Relaxed structures from a DFT study of interstitial H in amorphous Ga-Zn oxide (Ga:Zn = 1:1)

They can include metastable forms and reference structures, such as a clean host or a free molecule. Learned potentials proposed many of the starting structures, and made any amorphous part.

A periodic cell (Ga36HO90Zn36, charge +1), relaxed in r2SCAN:
163
Lattice="12.65 0 0 0 12.65 0 0 0 12.65" pbc="T T T"
O 5.404 3.451 0.122
O 7.887 7.207 0.074
O 7.182 10.023 0.157
Zn 10.671 0.153 0.393
O 10.191 9.207 0.378
O 5.636 0.497 0.47
Ga 6.514 8.349 0.594
O 11.201 6.57 0.669
Ga 3.956 12.336 0.715
Ga 9.252 3.147 0.779
Ga 3.962 4.265 0.94
O 4.292 10.529 0.926
Zn 7.075 11.874 0.916
O 10.684 1.991 1.032
O 2.615 2.995 1.111
Zn 9.549 7.472 1.066
Zn 2.564 9.495 1.147
Ga 6.162 2.138 1.156
Zn 11.709 9.898 1.237
O 0.927 10.622 1.249
O 1.175 5.905 1.311
O 7.902 2.239 1.727
O 9.593 4.623 1.8
Ga 12.065 5.619 1.973
O 11.312 11.843 1.987
O 4.027 5.661 2.094
O 0.604 1.203 2.287
O 3.364 0.309 2.354
O 6.148 8.325 2.4
Ga 0.473 12.009 2.398
Ga 2.369 1.827 2.513
Ga 11.696 2.267 2.501
Ga 2.4 6.449 2.532
O 2.437 8.283 2.64
O 5.261 2.475 2.768
O 12.383 3.949 2.753
O 6.474 11.931 2.85
Zn 5.508 6.597 2.99
O 9.122 7.258 2.988
Zn 5.275 10.159 3.038
Ga 8.633 5.388 3.134
O 11.701 9.266 3.116
O 6.772 5.139 3.229
Zn 5.081 0.541 3.342
Zn 10.417 11.088 3.49
O 11.815 6.492 3.629
O 8.851 10.085 3.595
Zn 8.496 1.923 3.661
Zn 0.935 9.349 3.701
Ga 10.665 7.945 3.872
Zn 7.697 8.541 3.886
Ga 6.028 3.626 4.029
O 1.005 11.322 4.015
O 9.071 0.153 4.104
O 10.67 2.253 4.089
O 2.276 2.509 4.193
Zn 1.055 3.959 4.232
O 2.025 5.684 4.179
O 3.728 10.313 4.195
Ga 7.715 11.429 4.254
Zn 3.414 8.503 4.596
O 6.476 9.933 4.638
O 9.285 4.841 4.739
O 4.623 6.937 4.796
Zn 10.996 4.143 4.881
O 7.29 2.725 4.985
O 4.37 0.73 5.145
Zn 0.477 6.628 5.09
O 4.609 3.853 5.242
O 11.131 11.633 5.248
Ga 10.569 0.81 5.331
O 1.56 8.336 5.26
Zn 3.492 5.443 5.448
O 7.56 7.351 5.425
Ga 3.58 2.348 5.484
Zn 3.398 11.567 5.556
O 12.636 4.515 5.736
O 10.601 8.388 5.672
Ga 0.331 11.846 5.653
O 12.473 1.06 5.978
Ga 5.957 6.96 6.133
O 7.303 12.024 6.062
Zn 8.464 5.82 6.162
Zn 5.71 0.359 6.501
Zn 6.221 10.087 6.473
Zn 10.78 10.162 6.564
O 1.933 12.29 6.629
O 9.58 1.212 6.841
Zn 7.131 3.269 6.893
O 6.607 5.331 6.998
O 2.637 2.467 7.115
O 12.642 6.997 7.106
Zn 1.052 8.709 7.087
O 0.129 10.483 7.078
O 4.74 11.283 7.062
Ga 1.173 1.284 7.224
Ga 10.842 7.377 7.223
O 2.824 5.517 7.306
O 5.12 8.059 7.333
Zn 0.689 5.233 7.401
O 9.946 5.819 7.361
Ga 8.549 12.389 7.356
O 5.963 1.892 7.591
O 9.514 10.918 7.746
O 7.058 9.786 8.142
Zn 3.45 7.235 8.243
Ga 2.957 3.9 8.354
O 10.382 8.591 8.508
Ga 1.083 11.319 8.527
Zn 9.771 2.047 8.576
O 2.147 8.577 8.631
O 8.412 3.492 8.662
O 0.53 0.504 8.813
O 1.141 3.988 8.798
Zn 5.975 5.373 8.823
Ga 8.743 9.49 8.82
Ga 4.434 11.122 8.852
O 7.929 0.315 9.032
Zn 9.737 5.044 9.037
Ga 6.004 8.49 9.049
Ga 6.296 1.151 9.235
O 4.513 4.152 9.233
O 2.718 11.591 9.301
O 4.958 6.901 9.583
O 10.963 3.568 9.653
O 7.687 8.029 9.784
O 5.089 12.588 9.793
O 10.455 0.881 9.906
O 4.891 9.701 9.905
O 0.381 10.345 9.954
Zn 11.297 9.477 10.058
Zn 3.28 0.5 10.307
Ga 0.088 3.723 10.258
Ga 12.172 0.723 10.41
Ga 1.449 8.642 10.395
O 9.441 10.294 10.437
O 6.314 2.448 10.54
H 10.452 3.349 10.49
Ga 7.778 3.547 10.466
O 7.085 5.255 10.463
Zn 9.11 12.324 10.463
O 9.872 6.191 10.629
O 3.176 2.366 10.664
Ga 4.673 3.376 10.948
O 2.4 7.072 10.901
O 12.338 8.022 10.87
Ga 8.123 6.708 10.966
O 0.329 2.202 11.2
Ga 4.166 6.71 11.234
O 0.027 5.139 11.36
Ga 11.478 6.541 11.495
O 9.113 3.239 11.619
Zn 4.285 9.711 11.707
O 2.305 9.626 11.795
O 12.112 12.222 11.822
O 3.649 5.003 11.869
Zn 1.136 11.233 11.87
Zn 1.661 5.798 12.107
O 2.583 0.069 12.184
Zn 1.967 2.018 12.183
Ga 8.925 10.211 12.237
O 4.966 7.924 12.343
O 8.874 12.091 12.488

A periodic cell (Ga36HO90Zn36, charge +1), relaxed in HSE06:
163
Lattice="12.65 0 0 0 12.65 0 0 0 12.65" pbc="T T T"
O 5.394 3.444 0.118
O 7.885 7.213 0.067
O 7.192 10.019 0.163
Zn 10.673 0.155 0.397
O 10.191 9.202 0.375
O 5.638 0.497 0.479
Ga 6.517 8.352 0.596
O 11.196 6.545 0.661
Ga 3.959 12.339 0.715
Ga 9.245 3.146 0.779
Ga 3.959 4.263 0.935
O 4.286 10.537 0.911
Zn 7.074 11.87 0.915
O 10.679 1.994 1.039
O 2.614 2.995 1.11
Zn 9.55 7.462 1.062
Ga 6.162 2.141 1.151
Zn 2.565 9.511 1.152
O 1.183 5.91 1.308
Zn 11.698 9.899 1.252
O 0.922 10.629 1.253
O 7.9 2.228 1.718
O 9.553 4.622 1.795
Ga 12.083 5.632 1.971
O 11.308 11.839 1.991
O 4.024 5.662 2.083
O 3.366 0.323 2.345
O 0.598 1.201 2.292
O 6.152 8.321 2.399
Ga 0.462 12.008 2.401
Ga 2.36 1.828 2.507
Ga 11.696 2.271 2.498
Ga 2.404 6.453 2.528
O 2.431 8.282 2.637
O 12.371 3.956 2.745
O 5.273 2.48 2.764
O 6.474 11.934 2.857
Zn 5.504 6.595 2.993
O 9.132 7.258 2.989
Ga 8.627 5.393 3.139
O 11.696 9.267 3.124
Zn 5.289 10.157 3.059
O 6.77 5.141 3.24
Zn 5.078 0.551 3.336
Zn 10.42 11.089 3.506
O 11.83 6.509 3.615
O 8.85 10.095 3.593
Zn 8.489 1.913 3.657
Zn 0.93 9.351 3.704
Ga 10.668 7.943 3.875
Zn 7.705 8.547 3.89
Ga 6.025 3.627 4.027
O 0.991 11.324 4.016
O 9.075 0.155 4.118
O 10.686 2.244 4.091
O 2.273 2.518 4.181
Zn 1.052 3.971 4.217
O 2.031 5.688 4.17
O 3.739 10.304 4.207
Ga 7.718 11.433 4.254
Zn 3.399 8.498 4.598
O 6.491 9.941 4.647
O 9.292 4.856 4.736
O 4.623 6.937 4.804
Zn 10.992 4.127 4.871
O 7.292 2.736 4.978
O 4.373 0.74 5.143
Zn 0.478 6.627 5.086
O 4.601 3.843 5.233
Ga 10.575 0.808 5.338
O 1.551 8.337 5.263
O 11.136 11.636 5.259
Zn 3.495 5.44 5.442
O 7.55 7.349 5.42
Ga 3.566 2.346 5.476
Zn 3.41 11.571 5.558
O 12.633 4.524 5.722
O 10.602 8.387 5.671
Ga 0.333 11.848 5.657
O 12.474 1.055 5.99
Ga 5.957 6.957 6.136
O 7.308 12.033 6.063
Zn 8.463 5.828 6.159
Zn 5.71 0.365 6.497
Zn 6.238 10.109 6.48
Zn 10.785 10.165 6.577
O 1.935 12.294 6.613
O 9.589 1.201 6.846
Zn 7.113 3.269 6.889
O 6.604 5.329 7
O 2.628 2.467 7.108
O 12.633 6.991 7.104
Zn 1.04 8.701 7.093
O 0.14 10.49 7.085
O 4.749 11.289 7.065
Ga 1.179 1.27 7.226
Ga 10.839 7.378 7.22
O 2.823 5.513 7.301
O 5.125 8.037 7.346
Zn 0.688 5.226 7.39
O 9.93 5.837 7.373
Ga 8.552 12.389 7.358
O 5.972 1.884 7.599
O 9.503 10.915 7.747
O 7.065 9.768 8.141
Ga 2.952 3.902 8.342
Zn 3.452 7.234 8.255
O 10.384 8.6 8.495
Ga 1.075 11.314 8.541
Zn 9.768 2.042 8.58
O 2.132 8.558 8.638
O 8.415 3.485 8.673
O 0.532 0.498 8.814
O 1.142 3.992 8.797
Zn 5.966 5.372 8.829
Ga 8.743 9.486 8.824
Ga 4.435 11.124 8.849
O 7.93 0.314 9.033
Zn 9.729 5.04 9.038
Ga 6.005 8.488 9.05
Ga 6.303 1.15 9.24
O 4.498 4.151 9.232
O 2.72 11.596 9.281
O 4.958 6.902 9.596
O 10.96 3.57 9.661
O 7.685 8.026 9.784
O 5.094 12.586 9.784
O 10.46 0.878 9.905
O 4.894 9.705 9.896
O 0.379 10.339 9.959
Zn 11.298 9.461 10.055
Zn 3.295 0.492 10.314
Ga 0.086 3.725 10.25
Ga 12.174 0.729 10.408
Ga 1.445 8.637 10.401
O 9.438 10.284 10.439
O 6.31 2.456 10.534
H 10.45 3.353 10.492
Ga 7.777 3.546 10.47
O 7.099 5.255 10.455
Zn 9.118 12.313 10.456
O 9.871 6.196 10.628
O 3.184 2.36 10.668
Ga 4.669 3.376 10.944
O 2.408 7.082 10.92
O 12.338 8.012 10.871
Ga 8.124 6.71 10.964
O 0.335 2.206 11.185
Ga 4.169 6.713 11.243
O 0.033 5.143 11.344
Ga 11.477 6.533 11.491
O 9.106 3.241 11.623
Zn 4.275 9.702 11.699
O 2.298 9.625 11.795
O 12.119 12.236 11.821
O 3.655 5.007 11.87
Zn 1.139 11.236 11.879
Zn 1.662 5.793 12.099
O 2.593 0.07 12.182
Zn 1.971 2.017 12.176
Ga 8.929 10.207 12.238
O 4.975 7.927 12.342
O 8.881 12.082 12.483

A periodic cell (Ga36HO90Zn36, charge +1), relaxed in r2SCAN:
163
Lattice="12.65 0 0 0 12.65 0 0 0 12.65" pbc="T T T"
O 5.399 3.449 0.136
O 7.922 7.216 0.085
O 7.221 10.036 0.184
O 10.244 9.268 0.337
Zn 10.705 0.143 0.398
O 5.613 0.472 0.483
Ga 6.533 8.357 0.581
Ga 9.135 2.945 0.725
O 11.004 6.313 0.735
Ga 3.927 12.321 0.716
Ga 3.956 4.278 0.927
O 4.289 10.521 0.932
O 10.668 1.986 1.049
Zn 7.065 11.876 0.953
O 2.582 3.033 1.123
Zn 9.554 7.644 1.077
Ga 6.106 2.115 1.168
H 9.87 5.211 1.163
Zn 2.561 9.497 1.169
Zn 11.739 9.959 1.246
O 1.19 5.992 1.251
O 0.944 10.655 1.252
O 9.279 4.599 1.679
O 7.849 2.142 1.777
Ga 12.198 5.701 2.033
O 11.34 11.873 2.017
O 4.017 5.68 2.078
O 0.617 1.218 2.281
O 3.343 0.296 2.363
O 6.168 8.338 2.392
Ga 0.511 12.019 2.431
Ga 2.393 1.842 2.51
Ga 11.707 2.248 2.499
Ga 2.407 6.469 2.53
O 2.413 8.297 2.673
O 5.224 2.443 2.785
O 12.298 3.982 2.782
O 6.47 11.917 2.887
Zn 5.484 6.626 2.987
O 9.163 7.261 2.96
O 11.694 9.266 3.1
Zn 5.29 10.143 3.072
O 6.703 5.11 3.176
Ga 8.508 5.487 3.184
Zn 5.056 0.507 3.367
Zn 10.41 11.109 3.504
O 8.85 10.084 3.572
Zn 8.464 1.867 3.722
O 11.872 6.535 3.666
Zn 0.903 9.311 3.755
Ga 10.686 7.956 3.907
Zn 7.698 8.558 3.887
Ga 6.002 3.599 4.034
O 1.019 11.293 4.036
O 9.09 0.12 4.127
O 10.67 2.214 4.07
O 1.993 5.647 4.142
O 2.261 2.483 4.202
O 3.748 10.305 4.227
Zn 1.044 3.918 4.263
Ga 7.718 11.416 4.299
Zn 3.372 8.511 4.639
O 9.275 4.842 4.674
O 6.498 9.925 4.683
Zn 10.974 4.109 4.756
O 4.607 6.969 4.768
O 7.295 2.748 4.996
O 4.367 0.73 5.172
O 4.588 3.839 5.217
Zn 0.496 6.52 5.23
O 7.503 7.196 5.247
O 1.525 8.286 5.309
O 11.159 11.625 5.258
Ga 10.601 0.8 5.358
Zn 3.493 5.449 5.384
Ga 3.561 2.345 5.51
Zn 3.414 11.562 5.581
O 12.56 4.48 5.711
O 10.584 8.418 5.691
Ga 0.357 11.829 5.678
O 12.493 1.05 5.99
Ga 5.937 6.931 6.114
O 7.33 12.047 6.088
Zn 8.434 5.763 6.162
Zn 5.72 0.345 6.518
Zn 6.194 10.046 6.517
Zn 10.806 10.187 6.608
O 1.955 12.29 6.637
O 9.605 1.259 6.844
Zn 7.179 3.24 6.935
O 6.599 5.323 6.99
O 2.594 2.533 7.114
Zn 0.999 8.596 7.149
O 0.159 10.449 7.095
O 4.746 11.279 7.09
Ga 1.2 1.271 7.242
O 3.124 5.639 7.246
O 12.567 6.869 7.176
Ga 10.8 7.407 7.249
O 5.211 8.111 7.313
O 9.836 5.9 7.398
Ga 8.567 12.452 7.396
O 5.982 1.88 7.6
Zn 12.614 4.885 7.587
O 9.544 10.976 7.76
Zn 3.487 7.305 8.218
O 7.097 9.803 8.167
Ga 2.975 4.09 8.263
Zn 10.056 2.242 8.478
O 10.406 8.639 8.538
O 8.464 3.484 8.648
Ga 1.082 11.267 8.559
O 2.142 8.594 8.661
O 0.532 0.463 8.81
O 11.353 3.784 8.838
Zn 5.952 5.366 8.813
Ga 8.777 9.565 8.847
O 1.281 4.24 8.895
Ga 4.43 11.124 8.879
O 7.883 0.254 9.066
Zn 9.797 4.995 9.063
Ga 6.056 8.505 9.079
O 4.513 4.14 9.236
Ga 6.287 1.139 9.252
O 2.708 11.572 9.336
O 4.985 6.931 9.579
O 5.063 12.594 9.815
O 10.467 1.001 9.865
O 7.726 8.084 9.856
O 4.907 9.702 9.919
O 0.377 10.298 9.996
Ga 0.032 3.727 10.149
Zn 11.293 9.442 10.146
Zn 3.259 0.499 10.332
Ga 12.163 0.739 10.387
Ga 7.792 3.535 10.423
O 7.098 5.254 10.439
Ga 1.442 8.618 10.436
O 9.483 10.37 10.448
O 6.313 2.452 10.536
Zn 9.137 12.444 10.47
O 9.876 6.143 10.646
O 3.194 2.335 10.755
Ga 4.673 3.366 10.934
O 2.403 7.067 10.918
Ga 8.13 6.694 10.964
O 12.323 7.988 11.006
O 0.305 2.234 11.134
Ga 4.175 6.716 11.22
O 12.611 5.051 11.398
Ga 11.457 6.47 11.542
O 9.045 3.192 11.63
Zn 4.278 9.701 11.713
O 2.304 9.615 11.822
O 12.1 12.229 11.795
O 3.648 5.009 11.861
Zn 1.138 11.236 11.869
Zn 1.657 5.697 12.006
O 2.538 0.07 12.212
Zn 1.916 2.046 12.183
Ga 8.937 10.275 12.219
O 4.986 7.92 12.342
O 8.883 12.145 12.5

A periodic cell (Ga36HO90Zn36, charge +1), relaxed in HSE06:
163
Lattice="12.65 0 0 0 12.65 0 0 0 12.65" pbc="T T T"
O 5.388 3.442 0.133
O 7.917 7.219 0.081
O 7.23 10.031 0.19
O 10.239 9.266 0.34
Zn 10.709 0.144 0.399
O 5.618 0.475 0.493
Ga 6.533 8.359 0.582
Ga 9.138 2.95 0.733
O 11.005 6.299 0.731
Ga 3.932 12.326 0.715
Ga 3.951 4.276 0.921
O 4.282 10.531 0.915
Zn 7.062 11.867 0.952
O 10.665 1.988 1.059
O 2.583 3.029 1.12
Zn 9.553 7.634 1.069
Ga 6.111 2.12 1.164
H 9.873 5.21 1.175
Zn 2.561 9.511 1.172
O 1.189 5.985 1.26
Zn 11.729 9.954 1.261
O 0.938 10.659 1.255
O 9.278 4.604 1.685
O 7.851 2.15 1.774
Ga 12.197 5.7 2.032
O 11.335 11.867 2.019
O 4.011 5.679 2.07
O 0.612 1.211 2.29
O 3.349 0.31 2.353
O 6.17 8.332 2.39
Ga 0.499 12.014 2.434
Ga 2.384 1.841 2.503
Ga 11.708 2.246 2.502
Ga 2.406 6.469 2.529
O 2.407 8.293 2.667
O 5.243 2.446 2.782
O 12.289 3.981 2.779
O 6.47 11.916 2.894
Zn 5.481 6.62 2.989
O 9.171 7.261 2.959
O 11.691 9.262 3.107
Zn 5.303 10.14 3.094
O 6.707 5.111 3.179
Ga 8.508 5.494 3.187
Zn 5.056 0.517 3.36
Zn 10.408 11.116 3.517
O 8.851 10.091 3.582
Zn 8.463 1.862 3.722
O 11.875 6.542 3.656
Zn 0.901 9.31 3.757
Ga 10.687 7.955 3.908
Zn 7.7 8.563 3.889
Ga 6.007 3.601 4.032
O 1.005 11.293 4.035
O 9.091 0.122 4.141
O 10.682 2.204 4.074
O 1.999 5.651 4.141
O 2.263 2.494 4.188
O 3.755 10.294 4.237
Zn 1.042 3.929 4.254
Ga 7.721 11.418 4.303
Zn 3.36 8.503 4.64
Zn 10.971 4.101 4.746
O 9.281 4.854 4.671
O 6.51 9.93 4.694
O 4.609 6.967 4.773
O 7.301 2.761 4.992
O 4.372 0.737 5.169
O 4.586 3.829 5.205
Zn 0.493 6.521 5.225
O 7.494 7.195 5.24
O 1.519 8.286 5.312
O 11.163 11.631 5.267
Ga 10.607 0.801 5.367
Zn 3.501 5.444 5.382
Ga 3.554 2.342 5.498
Zn 3.426 11.565 5.583
O 12.556 4.482 5.702
O 10.582 8.418 5.688
Ga 0.358 11.832 5.68
O 12.495 1.047 5.999
Ga 5.939 6.931 6.117
O 7.333 12.053 6.089
Zn 8.432 5.771 6.156
Zn 5.72 0.349 6.517
Zn 6.205 10.062 6.526
Zn 10.808 10.192 6.616
O 1.956 12.294 6.62
O 9.614 1.249 6.852
Zn 7.16 3.241 6.936
O 6.596 5.326 6.991
O 2.594 2.528 7.104
O 0.166 10.457 7.1
O 4.752 11.284 7.093
Ga 1.207 1.261 7.24
O 3.13 5.631 7.244
O 12.551 6.869 7.169
Ga 10.791 7.411 7.244
Zn 0.988 8.592 7.153
O 5.217 8.097 7.323
O 9.813 5.924 7.409
Ga 8.569 12.451 7.397
O 5.989 1.872 7.61
Zn 12.61 4.885 7.577
O 9.534 10.973 7.76
Zn 3.491 7.298 8.225
O 7.106 9.782 8.165
Ga 2.974 4.086 8.255
Zn 10.052 2.243 8.486
O 10.406 8.647 8.527
Ga 1.072 11.266 8.572
O 8.464 3.482 8.662
O 2.126 8.567 8.667
O 0.534 0.46 8.807
O 11.354 3.794 8.834
Zn 5.944 5.369 8.819
O 1.281 4.231 8.878
Ga 8.778 9.562 8.85
Ga 4.429 11.126 8.876
O 7.884 0.25 9.065
Zn 9.793 4.996 9.059
Ga 6.057 8.504 9.081
O 4.505 4.139 9.235
Ga 6.294 1.136 9.259
O 2.708 11.576 9.315
O 4.984 6.933 9.591
O 5.067 12.591 9.807
O 10.472 0.999 9.866
O 7.721 8.081 9.859
O 4.909 9.706 9.909
O 0.376 10.292 9.998
Ga 0.035 3.736 10.135
Zn 11.295 9.428 10.14
Zn 3.272 0.493 10.334
Ga 12.166 0.749 10.383
Ga 7.788 3.537 10.428
O 7.103 5.254 10.435
Ga 1.438 8.613 10.441
O 6.31 2.457 10.53
O 9.48 10.359 10.45
Zn 9.144 12.433 10.461
O 9.872 6.144 10.648
O 3.201 2.332 10.752
Ga 4.67 3.366 10.93
O 2.409 7.077 10.942
Ga 8.127 6.694 10.964
O 12.32 7.977 11.004
O 0.311 2.244 11.114
Ga 4.176 6.718 11.228
O 12.617 5.058 11.381
Ga 11.453 6.462 11.539
O 9.026 3.198 11.645
Zn 4.268 9.693 11.704
O 2.296 9.614 11.82
O 12.111 12.248 11.793
O 3.653 5.012 11.861
Zn 1.141 11.241 11.876
Zn 1.653 5.705 12.012
O 2.551 0.074 12.207
Zn 1.92 2.046 12.17
Ga 8.94 10.273 12.22
O 4.993 7.922 12.339
O 8.892 12.136 12.495

A periodic cell (Ga36HO90Zn36, charge +1), relaxed in r2SCAN:
163
Lattice="12.65 0 0 0 12.65 0 0 0 12.65" pbc="T T T"
O 5.439 3.488 0.099
O 7.904 7.205 0.082
O 7.201 10.041 0.141
Zn 10.669 0.132 0.439
O 10.182 9.234 0.365
O 5.633 0.477 0.453
Ga 6.54 8.363 0.58
O 11.158 6.559 0.727
Ga 3.944 12.315 0.714
Ga 3.968 4.241 0.939
O 4.296 10.515 0.946
Zn 7.073 11.866 0.93
Ga 9.265 3.161 1.027
O 10.669 1.951 1.101
Ga 6.157 2.126 1.098
O 2.601 2.99 1.102
Zn 9.538 7.525 1.102
Zn 2.567 9.46 1.162
Zn 11.719 9.858 1.24
O 0.924 10.587 1.239
O 1.098 5.852 1.314
O 7.833 2.264 1.851
Ga 11.97 5.537 2.022
O 11.33 11.803 2.014
O 9.767 4.571 2.088
O 3.993 5.634 2.11
O 0.638 1.147 2.3
O 3.367 0.276 2.362
O 6.172 8.346 2.39
Ga 0.497 11.954 2.419
Ga 2.396 1.812 2.497
Ga 11.741 2.204 2.525
Ga 2.329 6.392 2.526
O 5.127 2.487 2.644
O 2.392 8.233 2.65
O 12.425 3.881 2.777
Zn 5.485 6.628 2.936
O 6.488 11.94 2.864
O 9.13 7.259 3.025
O 6.774 5.159 3.132
O 11.684 9.196 3.124
Zn 5.287 10.144 3.052
Ga 8.634 5.424 3.247
Zn 5.087 0.541 3.327
Zn 10.448 10.986 3.505
O 8.83 10.077 3.566
Zn 8.471 1.844 3.72
O 11.798 6.405 3.702
Zn 0.897 9.263 3.743
Ga 6.005 3.615 3.806
Ga 10.684 7.877 3.937
Zn 7.7 8.537 3.911
O 1.017 11.242 4.03
O 9.11 0.105 4.111
O 10.685 2.197 4.086
O 2.307 2.495 4.178
O 2.011 5.626 4.189
O 3.736 10.266 4.2
Zn 1.048 3.902 4.276
Ga 7.728 11.418 4.276
Zn 3.348 8.47 4.594
O 4.635 6.963 4.748
O 6.488 9.944 4.666
O 7.166 2.687 4.85
Zn 10.936 4.092 4.784
O 9.225 4.827 4.858
O 4.397 0.719 5.138
O 4.695 3.8 5.225
Zn 0.468 6.489 5.211
Ga 10.605 0.732 5.281
O 1.511 8.249 5.309
O 11.172 11.565 5.252
Zn 3.541 5.43 5.357
O 7.539 7.295 5.404
Ga 3.58 2.321 5.477
Zn 3.434 11.537 5.545
O 12.555 4.427 5.728
O 10.582 8.359 5.724
Ga 0.367 11.79 5.674
O 12.494 1.015 5.999
Ga 5.92 6.992 6.118
O 7.353 12.069 6.073
Zn 8.419 5.801 6.279
Zn 5.73 0.333 6.508
Zn 6.449 3.413 6.539
Zn 6.224 10.06 6.502
Zn 10.807 10.142 6.636
O 1.979 12.28 6.606
O 9.677 1.227 6.804
O 6.527 5.334 7.001
O 2.619 2.533 7.086
Zn 0.986 8.574 7.148
O 0.178 10.442 7.107
O 4.76 11.283 7.064
Ga 1.233 1.252 7.212
O 3.197 5.63 7.222
O 12.548 6.847 7.179
Ga 10.772 7.355 7.299
O 5.186 8.133 7.342
Ga 8.575 12.477 7.387
O 5.945 1.908 7.565
Zn 0.07 4.898 7.572
O 9.762 5.888 7.593
O 9.559 11.01 7.767
Zn 10.564 2.106 8.195
Ga 3.026 4.085 8.234
Zn 3.486 7.308 8.214
O 7.098 9.827 8.16
O 10.422 8.686 8.508
Ga 1.095 11.282 8.56
O 2.125 8.567 8.669
O 0.509 0.488 8.793
O 11.498 3.719 8.773
Zn 5.932 5.425 8.847
Ga 8.781 9.591 8.841
O 1.371 4.311 8.911
Ga 4.463 11.169 8.86
O 7.894 0.282 9.05
Ga 6.052 8.54 9.09
Ga 6.334 1.225 9.228
O 4.553 4.124 9.214
Zn 9.946 4.913 9.217
O 8.829 3.244 9.294
O 2.732 11.609 9.299
O 4.958 6.966 9.611
O 5.088 0.018 9.749
H 9.362 2.611 9.833
O 10.482 1.099 9.87
O 7.732 8.133 9.856
O 4.927 9.758 9.924
O 0.397 10.352 10.008
Ga 0.145 3.747 10.148
Zn 11.312 9.485 10.119
Zn 3.288 0.509 10.325
Ga 12.177 0.754 10.421
O 7.126 5.335 10.398
Ga 1.455 8.623 10.445
O 9.501 10.397 10.44
Zn 9.17 12.448 10.433
O 6.297 2.491 10.555
O 3.168 2.347 10.729
O 9.924 6.209 10.66
Ga 7.687 3.647 10.786
Ga 4.627 3.389 10.934
Ga 8.183 6.753 10.957
O 2.376 7.067 10.993
O 12.343 8.04 10.95
O 0.329 2.249 11.141
Ga 4.149 6.723 11.255
O 12.604 5.084 11.355
Ga 11.496 6.543 11.568
Zn 4.297 9.714 11.717
O 2.328 9.631 11.812
O 12.09 12.25 11.818
O 3.646 4.995 11.869
Zn 1.128 11.232 11.878
O 8.954 3.475 11.976
Zn 1.617 5.717 12.105
O 2.56 0.058 12.199
Zn 1.928 2.02 12.189
Ga 8.938 10.27 12.215
O 4.975 7.928 12.361
O 8.876 12.146 12.472
